Relaxed structures: Im-3m Nb(100) on Fd-3m La2Sn2O7(100)

5 cells of Nb(100) on 1 of La2Sn2O7(100), with [012] along [011]; the film is strained by +2.8% and +2.8% in the plane and −2.9% along its normal. The learned potential PET-MAD placed the film on the substrate, for up to three pairs of terminations. DFT then relaxed up to 6 Å on each side of the interface, with the rest of the substrate held and the rest of the film rigid, and the same atoms of each slab alone.

The interface (14 La, 35 Nb, 49 O and 14 Sn atoms), relaxed in r2SCAN+rVV10:
112
Lattice="7.5693 0 0 0 7.5693 0 0 0 44.8" pbc="T T F"
O 2.371 5.312 7.165
La 0.355 5.143 8.381
Sn 3.703 5.51 8.55
O 5.357 4.564 9.132
O 4.165 7.289 9.237
O 0.045 7.038 9.409
O 2.5 2.347 9.745
O 2.227 5.332 9.872
O 0.009 3.722 10.239
La 2.046 0.318 10.539
La 5.886 7.566 10.868
Sn 5.741 3.844 11.046
Sn 1.935 3.702 11.075
O 3.889 3.81 11.869
O 6.057 2.164 12.126
O 3.84 0.027 12.158
O 6.036 5.465 12.171
O 1.599 2.163 12.359
O 1.573 5.165 12.44
O 0.005 0 12.771
La 3.775 1.84 13.607
Sn 0.015 1.865 13.627
Sn 0.011 5.699 13.621
La 3.709 5.725 13.556
O 0 3.785 14.461
O 1.554 1.554 14.939
O 6.015 1.554 14.939
O 3.785 3.785 14.939
O 1.554 6.015 14.939
O 6.015 6.015 14.939
O 3.785 0 15.418
Sn 1.892 0 16.278
Sn 5.677 0 16.278
La 1.892 3.785 16.278
La 5.677 3.785 16.278
O 0 0 17.138
O 2.23 1.554 17.616
O 5.339 1.554 17.616
O 0 3.785 17.616
O 2.23 6.015 17.616
O 5.339 6.015 17.616
O 3.785 3.785 18.094
La 0 1.892 18.954
Sn 3.785 1.892 18.954
La 0 5.677 18.954
Sn 3.785 5.677 18.954
O 3.785 0 19.814
O 0 0 20.292
O 2.23 2.23 20.292
O 5.339 2.23 20.292
O 2.23 5.339 20.292
O 5.339 5.339 20.292
O 0 3.785 20.77
La 5.614 0.044 21.633
La 1.949 0.05 21.631
Sn 1.9 3.788 21.627
Sn 5.662 3.776 21.608
O 3.781 3.823 22.408
O 6.022 5.398 22.798
O 1.566 5.443 22.909
O 1.671 2.223 23.035
O 5.947 2.317 23.099
O 3.785 7.543 23.144
O 7.544 0.15 23.276
Sn 7.498 5.841 24.097
Sn 0.043 1.954 24.233
La 3.777 5.404 24.252
O 0.243 3.894 24.787
La 3.768 1.57 24.854
O 5.807 6.009 25.32
O 1.409 1.59 25.914
O 6.155 1.576 25.894
O 3.987 3.661 25.962
O 3.058 6.898 26.058
La 6.28 4.054 26.414
Sn 0.894 7.027 26.524
O 3.806 1.384 27.627
Nb 5.958 0.896 27.848
Nb 1.643 2.094 27.939
Nb 3.331 6.855 28.046
Nb 4.196 3.526 28.15
Nb 0.225 5.17 28.632
Nb 0.858 7.558 29.506
Nb 5.347 5.938 29.617
Nb 6.831 2.822 29.666
Nb 3.827 1.398 29.849
Nb 2.403 4.432 29.765
Nb 6.145 0.644 31.27
Nb 1.554 2.151 31.334
Nb 4.618 3.693 31.343
Nb 0.058 5.211 31.331
Nb 3.112 6.748 31.316
Nb 3.849 1.424 32.87
Nb 6.877 2.938 32.87
Nb 2.335 4.452 32.87
Nb 5.363 5.965 32.87
Nb 0.822 7.479 32.87
Nb 6.122 0.668 34.486
Nb 1.58 2.182 34.486
Nb 4.608 3.696 34.486
Nb 0.067 5.21 34.486
Nb 3.094 6.724 34.486
Nb 3.848 1.423 36.122
Nb 6.876 2.936 36.122
Nb 2.334 4.45 36.122
Nb 5.362 5.964 36.122
Nb 0.821 7.478 36.122
Nb 6.118 0.661 37.517
Nb 1.576 2.175 37.517
Nb 4.604 3.688 37.517
Nb 0.062 5.202 37.517
Nb 3.09 6.716 37.517

The strained slab of Im-3m Nb(100) alone (35 Nb atoms), relaxed in r2SCAN+rVV10:
35
Lattice="7.5693 0 0 0 7.5693 0 0 0 22.4" pbc="T T F"
Nb 5.902 0.641 6.621
Nb 1.359 2.155 6.621
Nb 4.386 3.668 6.621
Nb 7.414 5.184 6.621
Nb 2.872 6.698 6.62
Nb 3.63 1.399 7.99
Nb 6.658 2.913 7.99
Nb 2.116 4.427 7.989
Nb 5.144 5.941 7.989
Nb 0.603 7.455 7.99
Nb 5.901 0.643 9.614
Nb 1.36 2.158 9.614
Nb 4.388 3.671 9.614
Nb 7.415 5.185 9.614
Nb 2.874 6.699 9.614
Nb 3.632 1.401 11.197
Nb 6.66 2.915 11.197
Nb 2.119 4.429 11.197
Nb 5.146 5.943 11.197
Nb 0.605 7.457 11.197
Nb 5.905 0.646 12.812
Nb 1.364 2.16 12.812
Nb 4.391 3.674 12.812
Nb 7.419 5.188 12.812
Nb 2.877 6.702 12.812
Nb 3.631 1.4 14.448
Nb 6.659 2.914 14.448
Nb 2.118 4.428 14.448
Nb 5.145 5.942 14.448
Nb 0.604 7.456 14.448
Nb 5.901 0.638 15.844
Nb 1.359 2.152 15.844
Nb 4.387 3.666 15.844
Nb 7.415 5.18 15.844
Nb 2.873 6.694 15.844

The interface (14 La, 35 Nb, 49 O and 14 Sn atoms), relaxed in r2SCAN+rVV10:
112
Lattice="7.5693 0 0 0 7.5693 0 0 0 43.2" pbc="T T F"
Sn 3.788 1.858 7.181
La 7.564 5.153 7.21
O 3.788 7.557 7.741
O 7.568 7.235 7.971
O 2.194 2.33 8.22
O 5.38 2.328 8.224
O 1.998 5.298 8.264
O 5.567 5.295 8.265
O 0 3.703 9.009
La 1.86 7.494 9.307
La 5.706 7.495 9.312
Sn 1.9 3.805 9.651
Sn 5.671 3.805 9.654
O 3.785 3.799 10.456
O 3.782 7.556 10.775
O 1.6 2.229 10.945
O 5.968 2.231 10.946
O 1.589 5.351 10.976
O 5.979 5.352 10.973
O 7.565 0.002 11.334
Sn -0.001 1.875 12.206
La 3.782 1.855 12.171
Sn 0 5.702 12.229
La 3.783 5.716 12.195
O 0 3.785 13.092
O 1.554 1.554 13.57
O 6.015 1.554 13.57
O 3.785 3.785 13.57
O 1.554 6.015 13.57
O 6.015 6.015 13.57
O 3.785 0 14.048
Sn 1.892 0 14.908
Sn 5.677 0 14.908
La 1.892 3.785 14.908
La 5.677 3.785 14.908
O 0 0 15.768
O 2.23 1.554 16.246
O 5.339 1.554 16.246
O 0 3.785 16.246
O 2.23 6.015 16.246
O 5.339 6.015 16.246
O 3.785 3.785 16.724
La 0 1.892 17.584
Sn 3.785 1.892 17.584
La 0 5.677 17.584
Sn 3.785 5.677 17.584
O 3.785 0 18.444
O 0 0 18.922
O 2.23 2.23 18.922
O 5.339 2.23 18.922
O 2.23 5.339 18.922
O 5.339 5.339 18.922
O 0 3.785 19.4
Sn 1.926 3.785 20.223
Sn 5.634 3.79 20.228
La 1.96 7.561 20.169
La 5.617 7.566 20.206
O 3.768 3.774 21.2
O 1.645 2.159 21.581
O 5.913 2.227 21.573
O 1.677 5.399 21.56
O 5.951 5.362 21.552
O 3.773 0.015 21.769
O 0.001 0.007 21.91
Sn 7.55 1.864 22.686
Sn 0.043 5.698 22.693
La 3.646 1.912 23.067
La 3.74 5.702 23.099
O 0.15 3.785 23.269
O 5.936 1.415 24.132
O 6.158 6.012 24.141
O 1.294 6.308 24.305
O 0.967 1.572 24.537
O 3.962 3.784 24.619
La 6.322 3.611 25.044
O 3.562 7.543 24.959
Sn 7.11 7.522 25.248
Nb 2.151 6.645 26.221
Nb 4.619 0.631 26.508
Nb 1.128 2.209 26.574
Nb 3.409 3.913 26.586
Nb 6.453 5.401 27.241
Nb 7.362 0.182 28.088
Nb 1.294 4.598 28.218
Nb 2.837 1.522 28.287
Nb 5.761 2.97 28.281
Nb 4.144 6.118 28.263
Nb 5.044 0.829 29.799
Nb 0.509 2.35 29.844
Nb 1.99 6.842 29.827
Nb 3.529 3.87 29.882
Nb 6.571 5.396 29.896
Nb 7.328 0.073 31.406
Nb 2.787 1.586 31.406
Nb 5.814 3.1 31.406
Nb 1.273 4.614 31.406
Nb 4.301 6.128 31.406
Nb 5.059 0.831 33.021
Nb 0.518 2.345 33.021
Nb 3.546 3.859 33.021
Nb 6.573 5.373 33.021
Nb 2.032 6.887 33.021
Nb 7.327 0.071 34.657
Nb 2.786 1.585 34.657
Nb 5.813 3.099 34.657
Nb 1.272 4.613 34.657
Nb 4.3 6.127 34.657
Nb 5.055 0.824 36.052
Nb 0.514 2.337 36.052
Nb 3.541 3.851 36.052
Nb 6.569 5.365 36.052
Nb 2.027 6.879 36.052

The slab of Fd-3m La2Sn2O7(100) alone (14 La, 49 O and 14 Sn atoms), relaxed in r2SCAN+rVV10:
77
Lattice="7.5693 0 0 0 7.5693 0 0 0 32" pbc="T T F"
Sn 3.788 1.858 6.958
La 7.564 5.153 6.987
O 3.788 7.557 7.518
O 7.568 7.235 7.748
O 2.194 2.33 7.997
O 5.38 2.328 8.001
O 1.998 5.298 8.041
O 5.567 5.295 8.042
O 0 3.703 8.786
La 1.86 7.494 9.084
La 5.706 7.495 9.089
Sn 1.9 3.805 9.428
Sn 5.671 3.805 9.431
O 3.785 3.799 10.233
O 3.782 7.556 10.553
O 1.6 2.229 10.722
O 5.968 2.231 10.723
O 1.589 5.351 10.753
O 5.979 5.352 10.75
O 7.565 0.002 11.111
La 3.782 1.855 11.948
Sn -0.001 1.875 11.983
Sn 0 5.702 12.006
La 3.783 5.716 11.972
O 0 3.785 12.869
O 1.554 1.554 13.347
O 6.015 1.554 13.347
O 3.785 3.785 13.347
O 1.554 6.015 13.347
O 6.015 6.015 13.347
O 3.785 0 13.825
Sn 1.892 0 14.685
Sn 5.677 0 14.685
La 1.892 3.785 14.685
La 5.677 3.785 14.685
O 0 0 15.545
O 2.23 1.554 16.023
O 5.339 1.554 16.023
O 0 3.785 16.023
O 2.23 6.015 16.023
O 5.339 6.015 16.023
O 3.785 3.785 16.501
La 0 1.892 17.361
Sn 3.785 1.892 17.361
La 0 5.677 17.361
Sn 3.785 5.677 17.361
O 3.785 0 18.221
O 0 0 18.699
O 2.23 2.23 18.699
O 5.339 2.23 18.699
O 2.23 5.339 18.699
O 5.339 5.339 18.699
O 0 3.785 19.177
La 5.554 0 19.918
Sn 5.682 3.785 20.016
La 1.933 0 20.081
Sn 1.911 3.785 20.058
O 3.824 3.785 20.915
O 6.062 2.099 21.241
O 6.062 5.471 21.241
O 3.807 0 21.387
O 1.551 2.209 21.389
O 1.551 5.361 21.389
O 0.568 0 22.485
Sn 7.513 1.941 22.653
Sn 7.512 5.63 22.653
La 3.895 1.936 22.871
La 3.894 5.633 22.87
O 7.488 3.785 23.223
O 5.965 1.748 23.971
O 5.964 5.822 23.969
O 3.402 -0.001 24.213
O 4.118 3.785 24.247
Sn 1.493 0 24.494
O 1.121 1.873 24.499
O 1.118 5.698 24.501
La 6.151 3.786 25.077

The interface (14 La, 35 Nb, 49 O and 14 Sn atoms), relaxed in r2SCAN+rVV10:
112
Lattice="7.5693 0 0 0 7.5693 0 0 0 44.8" pbc="T T F"
O 2.099 5.888 6.509
O 5.457 5.877 6.5
La 7.564 5.438 7.347
Sn 3.781 5.92 7.518
O 3.782 0.034 8.7
O 7.566 7.157 8.853
O 2.341 5.162 8.989
O 5.231 5.166 8.988
O 0 3.719 9.441
La 1.871 7.433 10.073
La 5.694 7.432 10.074
Sn 1.823 3.87 10.38
Sn 5.745 3.87 10.378
O 3.784 3.662 11.108
O 1.549 2.185 11.469
O 6.021 2.187 11.469
O 3.783 7.54 11.579
O 1.559 5.381 11.664
O 6.011 5.38 11.662
O 7.566 0.009 12.095
Sn 0 1.873 12.902
La 3.784 1.853 12.876
La 3.785 5.713 12.936
Sn 0 5.726 12.968
O 0 3.785 13.778
O 1.554 1.554 14.256
O 6.015 1.554 14.256
O 3.785 3.785 14.256
O 1.554 6.015 14.256
O 6.015 6.015 14.256
O 3.785 0 14.734
Sn 1.892 0 15.594
Sn 5.677 0 15.594
La 1.892 3.785 15.594
La 5.677 3.785 15.594
O 0 0 16.454
O 2.23 1.554 16.932
O 5.339 1.554 16.932
O 0 3.785 16.932
O 2.23 6.015 16.932
O 5.339 6.015 16.932
O 3.785 3.785 17.41
La 0 1.892 18.27
Sn 3.785 1.892 18.27
La 0 5.677 18.27
Sn 3.785 5.677 18.27
O 3.785 0 19.13
O 0 0 19.608
O 2.23 2.23 19.608
O 5.339 2.23 19.608
O 2.23 5.339 19.608
O 5.339 5.339 19.608
O 0 3.785 20.086
La 5.649 0.046 20.938
La 1.919 0.054 20.936
Sn 1.908 3.786 20.936
Sn 5.662 3.761 20.946
O 3.782 3.767 21.779
O 3.796 0.085 22.295
O 1.605 2.247 22.273
O 5.88 5.346 22.261
O 1.592 5.364 22.336
O 6.039 2.289 22.416
O 7.551 7.522 22.599
Sn 7.449 5.707 23.429
La 3.733 5.679 23.621
Sn 0.121 1.863 23.719
La 3.779 1.981 23.733
O 0.138 4.027 24.447
O 6.076 6.163 24.962
O 4.046 3.936 25.051
O 3.536 7.509 25.137
O 5.71 1.726 25.33
La 6.007 3.897 26.084
Sn 5.234 7.567 26.218
O 4.92 4.766 28.17
O 2.323 1.885 28.281
Nb 1.522 0.073 28.789
Nb 4.381 1.514 28.799
Nb 0.525 3.013 28.868
Nb 3.042 4.988 28.854
Nb 5.957 6.426 28.854
Nb 5.441 3.903 30.177
Nb 6.934 1.007 30.325
Nb 0.789 5.485 30.327
Nb 3.832 7.06 30.393
Nb 2.449 2.492 30.454
Nb 4.701 1.738 31.943
Nb 0.156 3.227 31.917
Nb 3.197 4.77 31.947
Nb 6.21 6.228 31.912
Nb 1.624 0.172 31.992
Nb 6.984 0.945 33.511
Nb 2.443 2.459 33.511
Nb 5.471 3.973 33.511
Nb 0.929 5.487 33.511
Nb 3.957 7 33.511
Nb 1.688 0.19 35.126
Nb 4.716 1.704 35.126
Nb 0.174 3.217 35.126
Nb 3.202 4.731 35.126
Nb 6.229 6.245 35.126
Nb 6.983 0.944 36.762
Nb 2.442 2.458 36.762
Nb 5.47 3.972 36.762
Nb 0.928 5.485 36.762
Nb 3.956 6.999 36.762
Nb 1.684 0.182 38.157
Nb 4.711 1.696 38.157
Nb 0.17 3.21 38.157
Nb 3.197 4.724 38.157
Nb 6.225 6.237 38.157
